Relaxed structures from a DFT study of these cases:
- a Ga vacancy near the interface of amorphous SiO2 on amorphous InGaZnO4
- a Ga vacancy with added H near the interface of amorphous SiO2 on amorphous InGaZnO4

They can include metastable forms and reference structures, such as a clean host or a free molecule. Learned potentials proposed many of the starting structures, and made any amorphous part.

A periodic cell (Ga19In20O150Si35Zn20, charge -3), relaxed in r2SCAN:
244
Lattice="11 0 0 0 11 0 0 0 26.3236" pbc="T T T"
O 7.657 9.925 0.123
Si 9.349 10.009 0.088
O 9.805 0.491 0.353
O 6.777 1.839 0.355
O 4.693 3.7 0.544
O 1.561 7.439 0.507
Zn 8.897 2.086 0.617
Zn 0.484 5.716 0.629
Ga 6.326 0.114 0.724
O 2.203 2.46 0.699
O 2.206 10.44 0.77
In 5.446 5.743 0.952
O 9.577 5.969 0.966
O 6.704 7.398 1.108
O 10.005 8.976 1.169
In 8.676 7.487 1.929
Zn 2.983 3.831 2.003
Ga 0.938 8.604 1.97
In 1.948 0.94 2.193
O 9.043 3.153 2.183
O 1.071 4.652 2.195
O 6.09 10.691 2.459
O 4.309 5.311 2.648
O 2.714 8.386 2.825
Zn 4.659 9.304 2.767
Ga 10.697 3.523 2.881
O 6.006 2.732 3.096
O 10.933 7.369 3.07
O 0.777 10.174 3.094
O 0.433 1.897 3.261
O 3.548 10.845 3.322
O 3.157 2.432 3.389
Zn 7.873 2.371 3.499
Zn 3.682 6.914 3.713
O 8.161 8.455 3.669
Ga 5.566 4.391 3.763
O 7.021 5.521 3.843
Zn 7.407 10.184 3.901
In 5.072 1.117 4.029
Zn 0.75 5.806 4.037
O 8.579 0.696 4.2
O 5.175 8.084 4.212
Ga 2.257 9.804 4.182
O 10.349 4.426 4.476
In 10.659 0.536 4.675
In 9.945 8.111 4.79
O 2.456 6.095 4.897
Zn 6.825 7.264 4.909
Ga 2.613 2.136 5.15
O 6.111 10.726 5.245
In 8.397 4.792 5.325
O 1.8 0.48 5.383
O 4.774 4.483 5.407
O 7.304 2.991 5.474
O 2.78 8.921 5.674
O 10.763 9.708 5.697
O 8.611 6.824 5.776
O 4.301 1.817 5.909
O 1.876 3.547 6.039
O 0.217 6.844 6.001
Zn 5.001 9.184 6.001
O 10.084 1.751 6.295
Ga 3.167 4.91 6.261
In 7.966 1.151 6.413
Ga 1.914 7.452 6.449
Zn 10.942 3.522 6.566
Ga 5.615 3.37 6.719
O 6.211 7.791 6.906
O 9.408 4.657 7.206
O 8.301 10.277 7.181
In 2.105 10.412 7.289
Ga 9.993 6.481 7.39
O 6.634 4.781 7.513
O 2.912 6.27 7.452
O 6.202 1.719 7.594
Zn 10.168 9.644 7.596
O 4.284 10.056 7.617
Ga 4.609 0.854 7.791
O 3.967 3.825 7.827
Ga 7.528 8.735 7.817
O 1.496 8.528 8.004
O 2.837 1.201 8.248
O 9.217 7.991 8.162
Zn 10.42 1.556 8.397
Ga 2.361 2.97 8.425
O 0.58 3.123 8.45
O 0.378 10.882 8.423
O 8.522 2.083 8.523
Ga 8.032 3.927 8.466
Zn 5.669 6.523 8.452
O 0.166 6.191 8.837
In 2.131 7.039 9.383
O 4.298 7.61 9.467
O 6.906 9.017 9.51
Ga 6.911 1.409 9.637
O 5.095 0.647 9.745
O 6.453 3.19 9.747
Zn 4.644 4.198 9.734
O 8.588 4.908 9.9
In 4.857 9.533 9.929
O 3.03 3.131 10.224
Ga 10.028 5.949 10.232
Zn 0.893 9.822 10.16
O 5.817 5.663 10.393
O 3.043 5.688 10.645
O 2.808 10.222 10.736
O 10.271 10.612 10.783
In 3.069 1.212 10.906
In 8.498 9.451 10.92
O 7.67 0.43 10.952
O 1.327 8.135 11.117
Ga 4.529 6.664 11.331
O 9.374 7.336 11.283
In 7.227 4.173 11.373
Zn 1.921 4.303 11.419
O 0.168 5.16 11.497
Ga 10.375 1.18 11.8
O 9.174 2.628 11.772
O 1.122 1.867 11.878
O 4.624 8.534 11.984
O 7.338 8.792 12.444
O 6.112 2.596 12.498
In 0.178 7.09 12.625
Zn 10.108 4.032 12.728
In 2.646 9.067 12.742
Zn 7.813 1.181 12.797
O 3.646 1.4 12.918
Zn 7.963 7.055 12.882
O 4.476 5.853 13.036
O 7.553 5.167 13.088
O 9.73 0.28 13.335
O 5.999 0.141 13.379
Si 5.195 1.581 13.448
O 2.315 4.31 13.387
Ga 5.819 9.197 13.442
O 2.137 7.02 13.528
O 10.205 8.613 13.58
O 1.222 10.364 13.607
Si 3.087 5.702 13.848
O 10.069 5.71 13.829
In 1.828 2.246 13.894
Si 10.656 10.082 14
O 10.763 2.857 14.222
O 4.074 9.392 14.44
O 8.084 2.345 14.453
In 6.551 3.875 14.511
O 6.479 7.834 14.583
O 5.142 2.383 14.838
Si 9.477 2.697 15.2
Si 9.7 5.647 15.392
O 3.368 5.658 15.461
O 10.374 10.22 15.619
O 9.136 4.181 15.82
O 6.324 5.41 15.78
O 8.607 6.769 15.756
Si 6.966 6.872 15.764
O 2.141 2.17 15.883
Si 4.076 9.815 16.007
O 0.084 5.839 16.205
O 5.432 10.665 16.255
O 9.794 1.669 16.409
O 2.77 10.666 16.426
Si 9.547 0.087 16.672
O 7.954 10.817 16.682
Si 2.501 1.149 17.04
Si 3.596 5.183 16.974
O 4.477 3.848 17.066
O 4.144 8.589 17.061
O 6.589 7.55 17.199
Si 6.524 0.255 17.262
O 6.361 1.869 17.397
O 2.12 4.926 17.649
Si 0.635 5.548 17.669
O 3.814 1.521 17.949
Si 5.003 2.604 17.91
Si 5.145 7.631 17.889
O 4.34 6.237 17.969
O 1.333 1.102 18.169
O 10.086 10.742 18.171
O 0.654 7.017 18.367
O 10.633 4.579 18.521
O 6.32 10.66 18.776
Si 0.03 0.74 19.011
O 10.133 2.059 19.339
O 5.395 3.131 19.409
O 5.537 8.197 19.38
O 2.638 8.199 19.705
Si 10.376 3.585 19.762
Si 1.22 7.419 19.796
Si 5.793 9.703 19.944
O 0.465 0.048 20.41
O 3.136 3.968 20.431
O 4.321 10.082 20.544
O 0.194 8.408 20.566
O 0.669 3.563 20.72
Si 4.722 3.86 20.656
O 9.13 4.104 20.692
O 1.449 6.072 20.652
O 5.226 5.391 20.861
Si 3.351 8.877 21
Si 1.823 4.582 21.113
O 6.753 9.787 21.244
Si 0.639 9.763 21.352
O 4.074 7.685 21.848
O 2.168 9.562 21.865
O 5.005 3.018 22.008
Si 5.039 6.414 22.097
Si 8.855 3.932 22.274
O 6.532 6.927 22.39
O 7.576 2.987 22.522
O 1.993 4.678 22.708
O 10.761 9.934 22.674
O 8.935 8.023 22.813
Si 6.728 10.33 22.789
O 6.058 0.806 22.869
Si 6.131 2.405 22.984
O 10.185 3.383 23.002
O 8.578 5.379 23.016
Si 7.896 6.86 23.21
O 8.291 10.573 23.176
O 4.439 5.548 23.36
Si 9.431 9.463 23.412
O 6.054 9.296 23.806
Si 2.983 5.035 23.916
O 5.812 2.868 24.498
Si 10.617 3.396 24.574
O 2.407 6.322 24.722
O 0.801 2.319 24.779
O 3.031 3.667 24.788
O 7.619 6.901 24.81
O 9.749 9.339 24.979
O 3.054 0.898 25.06
O 2.877 9.044 25.063
O 10.952 4.889 25.157
O 9.193 3.114 25.333
Si 2.304 2.331 25.415
In 8.742 5.221 25.615
In 6.199 8.42 25.642
Si 2.781 7.546 25.725
Si 3.224 10.455 25.853
Si 5.996 3.167 26.08
O 4.33 7.241 26.213
O 6.923 4.509 26.29
O 4.833 10.278 26.277

A periodic cell (Ga19In20O150Si35Zn20, charge -3), relaxed in r2SCAN:
244
Lattice="11 0 0 0 11 0 0 0 26.3236" pbc="T T T"
O 4.316 7.324 0.046
Si 9.359 9.984 0.108
O 7.685 9.943 0.217
O 9.867 0.458 0.332
O 6.795 1.878 0.417
Zn 8.935 2.046 0.625
O 4.677 3.72 0.604
Zn 0.513 5.729 0.558
O 1.522 7.504 0.573
Ga 6.329 0.142 0.726
O 2.184 2.407 0.725
O 9.617 5.95 0.981
O 2.932 10.48 1.044
In 5.453 5.772 1.065
O 6.789 7.347 1.075
O 9.996 8.92 1.166
Zn 2.957 3.855 2.001
In 8.702 7.419 2.022
O 1.108 4.67 2.085
Ga 0.722 8.552 2.1
O 9.088 3.137 2.17
In 1.99 0.942 2.268
O 5.837 10.75 2.418
Zn 4.212 9.434 2.63
O 4.251 5.343 2.73
Ga 10.752 3.595 2.801
O 0.697 10.318 2.912
O 2.384 8.352 3.036
O 5.989 2.768 3.188
O 10.678 7.402 3.237
O 0.503 2.012 3.362
O 3.166 2.492 3.438
Zn 7.872 2.497 3.52
O 8.061 8.555 3.605
O 6.969 5.554 3.748
Zn 7.274 10.26 3.747
O 3.357 10.842 3.654
Ga 5.511 4.418 3.833
Zn 3.543 6.94 3.783
In 4.959 1.169 4.047
O 5.016 8.205 4.037
O 8.524 0.744 4.122
Zn 0.573 5.979 4.305
O 10.328 4.476 4.386
Ga 1.905 9.793 4.36
In 10.588 0.572 4.618
Zn 6.659 7.373 4.667
O 2.375 6.05 5.028
In 9.661 8.249 5.035
Ga 2.49 2.16 5.17
In 8.444 4.971 5.306
O 6.157 10.87 5.255
O 0.122 9.631 5.418
O 1.634 0.571 5.489
O 7.386 3.161 5.528
O 4.8 4.501 5.543
O 8.248 6.952 5.778
O 2.794 8.935 5.757
O 4.15 1.79 5.918
Zn 4.91 9.335 5.858
O 1.773 3.519 6.205
O 0.11 6.932 6.182
In 7.884 0.928 6.319
O 10.005 1.717 6.3
Zn 10.819 3.487 6.314
Ga 3.139 4.844 6.4
O 8.578 9.77 6.443
Ga 1.891 7.454 6.495
Ga 5.953 3.603 6.756
O 6.054 7.995 6.789
O 9.563 4.704 7.03
In 2.165 10.439 7.289
O 3.183 6.412 7.432
O 6.179 1.929 7.53
Zn 10.372 9.423 7.527
Ga 7.642 8.586 7.575
O 4.315 10.224 7.576
Ga 4.532 1.093 7.691
O 6.382 5.112 7.777
Ga 10.093 6.265 7.865
Zn 5.128 6.725 7.932
O 3.74 3.872 7.986
O 1.521 8.488 8.086
O 9.312 7.924 8.216
O 2.775 1.232 8.317
Zn 10.284 1.368 8.337
O 0.406 10.791 8.331
O 8.429 0.85 8.368
Ga 2.217 2.932 8.612
O 0.377 2.961 8.87
O 0.579 5.724 8.867
O 7.031 9.289 9.231
Ga 7.002 1.312 9.419
Ga 7.294 4.878 9.42
In 2.186 7.004 9.442
O 9.031 5.298 9.512
O 4.371 7.659 9.531
O 5.197 0.726 9.638
In 4.908 9.632 9.657
O 6.887 3.134 9.845
Zn 4.476 4.344 9.795
Ga 10.566 4.346 9.9
Zn 1.048 9.954 10.142
O 3.03 3.111 10.357
O 5.879 5.546 10.447
In 8.564 9.582 10.692
O 10.37 10.734 10.679
O 3.172 5.72 10.767
O 3.011 10.294 10.806
O 7.739 0.707 11.101
O 1.417 8.22 11.072
In 3.47 1.276 11.186
O 9.689 2.835 11.221
Ga 4.708 6.694 11.328
O 9.264 7.705 11.385
O 0.268 5.037 11.513
Zn 2.057 4.278 11.606
Ga 10.564 1.234 11.749
In 7.53 2.704 11.809
O 1.312 1.79 11.962
O 5.408 2.25 12.13
O 4.78 8.448 12.061
In 0.089 7.079 12.267
O 7.463 9.44 12.547
Zn 9.808 4.261 12.695
O 7.699 4.536 12.704
In 2.739 9.002 12.712
O 4.58 5.768 13.136
Zn 7.893 0.235 13.198
Zn 8.509 7.878 13.191
O 9.952 0.198 13.265
O 3.506 1.132 13.374
O 2.173 6.946 13.385
O 2.431 4.253 13.519
Ga 5.819 9.199 13.487
Si 5.079 1.543 13.581
O 5.92 0.137 13.693
O 10.345 8.517 13.706
O 1.367 10.215 13.692
O 9.925 5.902 13.782
Si 3.099 5.704 13.893
O 8.128 2.053 13.976
In 1.735 2.224 13.982
O 10.66 2.899 14.007
In 6.099 4.428 13.996
Si 10.812 10.015 14.037
O 6.896 7.852 14.406
O 4.136 9.187 14.531
O 5.314 2.666 14.697
Si 9.331 2.622 14.908
Si 9.646 5.565 15.336
O 8.931 4.105 15.496
O 3.37 5.748 15.504
O 10.385 10.223 15.614
O 6.285 5.548 15.651
Si 7.059 6.924 15.744
O 1.962 2.18 15.986
O 8.663 6.692 15.962
Si 4.024 9.776 16.045
O 9.652 1.678 16.195
O 0.049 5.554 16.151
O 5.357 10.647 16.308
O 2.724 10.676 16.358
Si 9.487 0.117 16.591
O 7.897 10.794 16.558
O 4.482 3.843 17.037
Si 3.611 5.186 16.992
O 6.505 7.728 17.034
Si 2.433 1.117 17.064
Si 6.504 0.23 17.249
O 4.039 8.614 17.175
O 6.326 1.838 17.387
Si 0.621 5.456 17.637
O 2.141 4.909 17.659
O 3.772 1.521 17.912
Si 4.978 2.59 17.896
Si 5.133 7.654 17.873
O 4.412 6.219 17.961
O 9.972 10.808 18.108
O 1.324 0.957 18.24
O 0.632 6.959 18.275
O 10.636 4.534 18.551
O 6.384 10.623 18.759
Si 10.96 0.693 19.02
O 10.126 2.046 19.333
O 5.335 3.089 19.411
O 5.625 8.152 19.354
O 2.639 8.127 19.635
Si 1.215 7.352 19.713
Si 10.356 3.558 19.801
Si 5.833 9.669 19.922
O 0.294 10.961 20.421
O 3.088 3.853 20.517
O 0.194 8.331 20.503
O 4.332 10.021 20.457
O 1.456 6.005 20.561
Si 4.682 3.78 20.695
O 9.083 4.049 20.701
O 0.623 3.543 20.791
O 5.156 5.322 20.874
Si 3.351 8.826 20.921
Si 1.797 4.554 21.155
O 6.77 9.796 21.223
Si 0.612 9.675 21.325
O 4.067 7.653 21.799
O 2.17 9.543 21.758
O 5.005 2.936 22.035
Si 5.014 6.373 22.093
Si 8.825 3.896 22.293
O 6.522 6.853 22.345
O 7.554 2.95 22.571
O 1.957 4.773 22.743
O 10.826 9.775 22.709
O 8.917 7.985 22.789
Si 6.796 10.297 22.782
O 6.081 0.747 22.947
Si 6.121 2.354 23.045
O 10.156 3.339 23.012
O 8.568 5.353 22.996
O 8.372 10.571 23.098
Si 7.874 6.826 23.191
O 4.411 5.553 23.384
Si 9.441 9.405 23.407
O 6.229 9.166 23.752
Si 2.956 5.066 23.972
O 5.778 2.835 24.551
Si 10.597 3.399 24.579
O 0.781 2.321 24.796
O 2.991 3.676 24.816
O 2.441 6.348 24.832
O 7.612 6.859 24.79
O 9.686 9.293 24.987
O 3.015 0.886 25.076
O 10.937 4.906 25.11
O 2.868 9.097 25.154
Si 2.278 2.323 25.441
O 9.188 3.123 25.363
In 8.722 5.224 25.658
In 6.284 8.418 25.661
Si 2.777 7.598 25.837
Si 3.431 10.488 25.845
O 5.075 10.344 25.932
Si 5.981 3.185 26.13
O 6.89 4.534 26.309

A periodic cell (Ga19In20O150Si35Zn20, charge -3), relaxed in r2SCAN:
244
Lattice="11 0 0 0 11 0 0 0 26.3236" pbc="T T T"
O 7.658 9.886 0.137
Si 9.35 9.964 0.103
O 6.789 1.803 0.334
O 9.812 0.446 0.352
O 4.702 3.662 0.535
O 1.552 7.421 0.514
Zn 8.904 2.042 0.602
Ga 6.337 0.087 0.738
O 2.217 2.465 0.741
Zn 0.47 5.696 0.663
O 2.239 10.452 0.793
In 5.411 5.71 0.92
O 9.561 5.943 0.975
O 6.661 7.372 1.123
O 9.995 8.934 1.195
In 8.643 7.449 1.933
Ga 0.934 8.548 2.004
Zn 2.944 3.822 2.07
In 1.971 0.925 2.231
O 9.041 3.097 2.175
O 1.041 4.625 2.236
O 6.115 10.639 2.47
O 4.298 5.277 2.642
O 2.738 8.326 2.84
Zn 4.692 9.248 2.788
Ga 10.675 3.469 2.898
O 6.01 2.662 3.052
O 10.947 7.315 3.099
O 0.818 10.138 3.093
O 0.441 1.86 3.293
O 3.583 10.812 3.331
Zn 7.901 2.291 3.502
O 3.135 2.434 3.481
Ga 5.576 4.325 3.709
O 8.161 8.386 3.688
Zn 3.686 6.86 3.761
O 7.026 5.442 3.876
Zn 7.45 10.136 3.895
In 5.104 1.076 4.046
Zn 0.722 5.748 4.088
O 8.65 0.607 4.19
O 5.191 8.03 4.243
Ga 2.293 9.752 4.179
O 10.324 4.33 4.521
In 10.699 0.447 4.685
In 9.928 8.012 4.834
O 2.474 5.966 4.946
Zn 6.838 7.216 4.918
Ga 2.64 2.104 5.247
O 6.171 10.702 5.255
O 1.844 0.437 5.397
O 7.333 2.769 5.404
O 4.791 4.351 5.358
In 8.267 4.712 5.484
O 2.831 8.852 5.654
O 10.828 9.609 5.666
O 8.578 6.762 5.82
O 4.34 1.755 5.954
O 0.244 6.745 6.001
Zn 5.059 9.202 6.022
Zn 10.897 3.438 6.338
O 1.909 3.452 6.333
Ga 3.296 4.873 6.33
In 8.006 1.019 6.45
O 10.173 1.643 6.357
Ga 1.974 7.36 6.424
Ga 5.661 3.222 6.655
O 6.197 7.822 6.985
O 9.544 4.563 7.212
O 8.384 10.139 7.176
O 6.841 4.555 7.258
In 2.159 10.323 7.264
O 3.258 6.369 7.414
Ga 10.075 6.386 7.479
Zn 10.27 9.489 7.578
O 4.268 10.079 7.612
O 6.218 1.627 7.677
O 4.067 3.796 7.818
Ga 4.574 0.855 7.872
O 1.43 8.418 7.897
Ga 7.581 8.646 7.933
O 9.285 7.888 8.215
O 2.793 1.218 8.293
Ga 2.379 3.005 8.433
Zn 5.161 6.84 8.364
O 0.464 10.792 8.363
Zn 10.417 1.406 8.496
O 8.548 1.997 8.51
Ga 8.054 3.864 8.473
O 0.43 5.894 8.688
O 0.543 3.077 8.857
In 2.049 7.091 9.424
Ga 6.903 1.45 9.644
O 4.044 7.908 9.569
O 6.92 9.181 9.575
Zn 4.843 4.213 9.712
O 5.061 0.716 9.831
O 6.627 3.291 9.775
Ga 10.711 4.547 9.751
O 8.892 4.796 9.809
O 5.707 5.903 10.066
In 4.874 9.649 10.144
O 3.17 3.212 10.184
Zn 0.878 9.962 10.181
O 10.248 10.923 10.54
O 3.031 5.804 10.701
In 3.041 1.305 10.951
O 1.212 8.238 10.992
In 8.513 9.663 10.959
O 2.764 10.296 10.986
O 7.704 0.653 11.056
Ga 4.533 6.723 11.286
O 0.386 5.107 11.376
In 7.715 3.91 11.485
Zn 2.196 4.289 11.526
O 9.549 2.909 11.602
O 9.19 7.768 11.566
Ga 10.42 1.305 11.765
O 1.164 1.986 11.85
O 4.684 8.533 12.067
In 0.02 7.113 12.316
O 5.985 2.861 12.384
O 7.409 9.431 12.743
Zn 10.602 4.063 12.822
O 7.381 5.414 12.822
Zn 7.787 7.335 12.817
O 3.646 1.643 12.904
In 2.45 9.099 12.863
Zn 7.764 0.57 13.094
O 4.46 5.742 13.05
O 9.862 0.16 13.159
Si 5.188 1.843 13.42
O 2.149 6.984 13.36
O 5.81 0.328 13.462
O 2.257 4.297 13.485
O 0.298 8.833 13.539
Ga 5.707 9.344 13.508
O 10.148 5.766 13.724
Si 3.015 5.709 13.855
O 1.422 10.989 13.906
In 1.854 2.117 14.004
In 5.959 4.454 14.046
Si 10.944 10.315 14.053
O 8.145 2.143 14.167
O 10.793 2.769 14.234
O 6.462 7.809 14.411
O 3.974 9.425 14.491
O 5.123 2.698 14.775
Si 9.37 2.653 15.042
Si 9.659 5.637 15.256
O 9.024 4.177 15.547
O 3.361 5.73 15.457
O 10.287 10.253 15.55
O 8.598 6.813 15.6
O 6.292 5.494 15.743
Si 6.959 6.931 15.68
O 2.163 2.276 16.012
Si 4.005 9.877 16.06
O 10.985 5.777 16.182
O 5.388 10.7 16.248
O 9.677 1.717 16.352
O 2.729 10.735 16.528
Si 9.49 0.137 16.631
O 7.909 10.804 16.657
Si 3.577 5.227 16.973
Si 2.494 1.231 17.146
O 4.442 3.89 17.091
O 6.568 7.691 17.068
O 4.098 8.641 17.095
Si 6.494 0.28 17.255
O 6.347 1.889 17.37
O 2.093 4.999 17.63
Si 0.574 5.54 17.639
Si 5.156 7.677 17.845
Si 5.019 2.654 17.91
O 4.369 6.278 17.934
O 3.831 1.567 18.03
O 10.081 10.781 18.104
O 1.326 1.163 18.276
O 0.572 7.008 18.351
O 10.613 4.545 18.508
O 6.309 10.683 18.769
Si 10.982 0.749 19.024
O 5.591 8.198 19.338
O 10.063 2.05 19.363
O 5.454 3.183 19.398
O 2.607 8.165 19.679
Si 10.361 3.574 19.766
Si 1.187 7.383 19.772
Si 5.793 9.704 19.925
O 0.357 0.002 20.41
O 3.15 3.931 20.418
O 4.304 10.055 20.492
Si 4.74 3.865 20.648
O 1.442 6.026 20.605
O 0.174 8.36 20.575
O 0.676 3.522 20.696
O 9.147 4.129 20.718
O 5.202 5.406 20.858
Si 3.327 8.861 20.961
Si 1.83 4.546 21.087
O 6.736 9.786 21.238
Si 0.604 9.727 21.347
O 4.064 7.691 21.827
O 2.15 9.566 21.819
O 5.04 3.019 21.995
Si 5.021 6.419 22.099
Si 8.872 3.919 22.295
O 6.52 6.911 22.401
O 7.61 2.949 22.526
O 1.996 4.662 22.684
O 10.766 9.879 22.697
O 8.925 7.988 22.823
Si 6.726 10.313 22.789
O 6.064 0.793 22.87
Si 6.152 2.392 22.978
O 10.213 3.385 23.015
O 8.559 5.351 23.058
Si 7.877 6.837 23.23
O 8.293 10.538 23.177
O 4.419 5.557 23.361
Si 9.426 9.424 23.427
O 6.05 9.279 23.804
Si 2.959 5.046 23.909
O 5.825 2.863 24.487
Si 10.631 3.382 24.593
O 2.37 6.347 24.685
O 0.815 2.308 24.817
O 3.01 3.696 24.812
O 7.599 6.886 24.829
O 9.74 9.29 24.994
O 3.08 0.917 25.09
O 2.865 9.055 25.077
O 10.958 4.873 25.183
O 9.2 3.091 25.332
Si 2.32 2.343 25.452
In 8.74 5.197 25.615
In 6.182 8.405 25.647
Si 2.758 7.546 25.715
Si 3.237 10.461 25.867
Si 6.009 3.139 26.075
O 4.307 7.218 26.19
O 6.929 4.484 26.296
O 4.848 10.26 26.276

A periodic cell (Ga19In20O150Si35Zn20, charge +1), relaxed in r2SCAN:
244
Lattice="11 0 0 0 11 0 0 0 26.3236" pbc="T T T"
O 6.872 4.555 0.01
Si 9.308 10.117 0.105
O 7.612 9.992 0.181
O 4.643 10.296 0.32
O 6.697 1.914 0.398
O 9.739 0.576 0.512
O 4.624 3.785 0.583
Zn 0.466 5.782 0.617
O 1.548 7.476 0.559
Zn 8.821 2.186 0.675
O 2.081 2.556 0.747
Ga 6.283 0.183 0.754
O 1.95 10.434 0.823
In 5.437 5.818 0.953
O 9.57 6.005 1.071
O 6.742 7.445 1.18
O 10.002 9.049 1.153
Ga 0.864 8.812 1.893
Zn 3.003 3.937 1.951
In 8.721 7.578 2.015
In 1.804 1.063 2.195
O 9.114 3.181 2.294
O 1.069 4.801 2.291
Zn 4.525 9.512 2.493
O 6.1 10.902 2.537
O 4.329 5.469 2.703
O 2.537 8.527 2.863
Ga 10.696 3.701 3.001
O 6.071 2.959 3.192
O 10.835 7.567 3.167
O 0.663 10.389 3.163
O 3.449 10.998 3.248
O 3.209 2.607 3.38
O 0.59 2.179 3.592
Zn 7.9 2.562 3.63
Zn 3.585 7.073 3.651
Ga 5.581 4.599 3.819
O 8.155 8.601 3.782
In 4.999 1.304 3.888
O 7.066 5.715 4.012
Zn 0.75 6.019 3.962
O 5.052 8.338 4.005
Zn 7.349 10.355 3.977
Ga 2.201 9.936 4.172
O 8.56 0.849 4.343
O 10.276 4.664 4.6
In 10.651 0.635 4.737
Zn 6.687 7.511 4.687
In 9.94 8.264 4.946
Ga 2.473 2.292 5.046
O 2.422 6.217 4.958
O 5.992 10.991 5.306
O 1.85 0.59 5.421
O 4.822 4.706 5.49
In 8.302 5.12 5.618
O 7.324 3.197 5.652
O 2.761 9.054 5.69
O 4.266 2.047 5.819
Zn 4.919 9.336 5.819
O 10.896 9.831 5.822
O 1.86 3.615 6.221
O 0.252 7.027 6.196
O 8.595 7.184 6.193
Zn 10.854 3.722 6.345
Ga 3.159 4.994 6.255
O 10.135 1.904 6.365
In 7.936 1.26 6.455
Ga 1.989 7.568 6.502
O 6.109 7.922 6.643
Ga 5.643 3.512 6.73
O 8.317 10.246 6.939
Ga 4.586 0.905 7.296
In 2.061 10.488 7.274
O 9.471 4.846 7.391
O 3.235 6.459 7.418
Ga 7.651 8.598 7.511
O 6.626 4.961 7.629
Zn 10.113 9.892 7.643
O 4.335 10.116 7.585
O 6.102 1.827 7.697
Ga 10.183 6.652 7.687
O 3.99 3.938 7.877
Zn 5.327 6.601 7.879
O 2.947 1.229 8.193
O 1.711 8.578 8.2
Zn 10.39 1.685 8.356
Ga 2.445 2.967 8.435
O 0.41 0.036 8.463
O 8.464 2.166 8.469
O 9.386 8.181 8.46
Ga 7.996 4.075 8.647
O 0.626 3.203 8.723
O 0.505 6.037 8.877
O 6.998 9.095 9.219
In 2.427 6.927 9.44
O 4.664 7.453 9.545
Ga 6.808 1.522 9.588
In 4.953 9.515 9.67
Zn 4.811 4.052 9.777
Ga 10.828 4.538 9.783
O 6.596 3.393 9.909
O 5.259 0.563 10.021
Zn 1.04 9.62 9.989
O 9.018 4.586 10.086
O 3.161 2.973 10.242
In 8.641 8.968 10.491
O 3.64 5.494 10.6
O 2.956 10.002 10.648
O 10.311 10.247 10.668
In 3.277 1.015 10.861
O 7.957 1.116 11.005
O 1.493 7.952 11.089
O 0.721 4.941 11.347
O 6.608 5.855 11.332
O 10.102 2.632 11.459
Ga 4.855 6.643 11.49
O 9.212 7.263 11.532
Ga 10.547 0.831 11.622
Zn 2.553 4.202 11.591
In 8.031 3.21 11.668
O 1.341 1.274 11.854
O 4.775 8.427 12.05
In 0.167 6.851 12.312
O 7.529 9.391 12.328
O 5.818 2.646 12.417
O 7.086 5.114 12.396
In 2.732 8.914 12.711
Zn 7.922 0.334 12.829
Zn 0.101 3.788 12.794
O 3.727 1.037 12.948
O 9.885 0.014 13.22
O 4.419 5.714 13.179
Zn 8.471 7.864 13.227
Ga 5.839 9.232 13.42
O 6.097 0.126 13.526
Si 5.212 1.508 13.468
O 2.275 4.243 13.484
O 2.094 6.956 13.494
O 10.247 5.406 13.605
O 10.362 8.357 13.63
O 8.287 2.252 13.683
O 1.31 10.164 13.78
In 1.818 1.35 13.926
In 5.693 4.174 14.026
Si 2.953 5.66 13.971
Si 10.716 9.862 14.059
O 10.937 2.496 14.165
O 6.841 7.89 14.342
O 4.133 9.286 14.44
O 5.11 2.364 14.819
Si 9.434 2.498 14.827
Si 9.79 5.399 15.165
O 9.104 3.966 15.446
O 6.381 5.4 15.411
O 8.727 6.607 15.425
O 3.334 5.659 15.54
Si 7.099 6.796 15.565
O 10.245 10.024 15.599
O 2.214 1.94 15.791
Si 4.076 9.7 16.036
O 9.491 1.482 16.071
O 0.084 5.566 16.11
O 5.356 10.643 16.27
O 2.736 10.487 16.473
Si 9.404 10.963 16.61
O 7.832 10.633 16.664
O 4.428 3.769 17.007
O 6.669 7.431 16.985
O 4.235 8.434 17.011
Si 2.497 1.005 17.058
Si 3.575 5.126 17.054
Si 6.458 0.193 17.304
O 6.323 1.808 17.407
Si 0.566 5.441 17.64
O 2.1 4.919 17.708
Si 5.281 7.511 17.829
O 3.784 1.445 17.947
Si 4.964 2.552 17.913
O 4.478 6.12 17.965
O 1.257 1.054 18.086
O 10.006 10.748 18.086
O 0.485 6.935 18.27
O 10.587 4.467 18.488
O 6.287 10.621 18.813
Si 10.966 0.704 18.965
O 10.074 2.012 19.299
O 5.718 8.104 19.281
O 5.29 3.124 19.398
O 2.502 8.016 19.619
Si 1.03 7.341 19.723
Si 10.348 3.519 19.777
Si 5.747 9.607 19.933
O 4.203 9.895 20.342
O 0.42 10.997 20.335
O 3.115 4.153 20.463
O 0.045 8.395 20.458
O 1.161 6.01 20.624
O 0.669 3.466 20.706
Si 4.686 3.882 20.671
O 9.113 4.056 20.702
O 5.35 5.348 20.907
Si 3.233 8.73 20.884
Si 1.724 4.592 21.128
Si 0.549 9.707 21.281
O 6.568 9.747 21.317
O 4.007 7.586 21.744
O 2.076 9.438 21.765
O 4.911 3.002 22.01
Si 5.018 6.381 22.105
Si 8.792 3.943 22.282
O 7.497 3.022 22.544
O 6.443 7.003 22.514
O 10.698 9.934 22.616
O 1.887 4.728 22.728
Si 6.626 10.361 22.834
O 5.974 0.839 22.91
O 8.884 8.056 22.869
Si 6.051 2.438 22.999
O 10.114 3.407 23.044
O 8.519 5.408 22.982
O 8.207 10.597 23.137
Si 7.86 6.874 23.233
O 4.37 5.523 23.35
Si 9.373 9.523 23.396
Si 2.915 5.042 23.918
O 5.959 9.415 23.952
O 5.729 2.922 24.52
Si 10.545 3.425 24.608
O 0.711 2.326 24.83
O 2.95 3.671 24.803
O 2.398 6.324 24.784
O 7.627 6.911 24.855
O 9.702 9.511 24.977
O 2.836 9.08 25.142
O 2.981 0.916 25.216
O 10.903 4.915 25.207
O 9.122 3.172 25.388
Si 2.211 2.365 25.453
In 8.72 5.274 25.699
In 6.258 8.413 25.675
Si 2.762 7.562 25.764
Si 3.088 10.464 25.981
Si 5.921 3.233 26.091
O 4.324 7.306 26.265
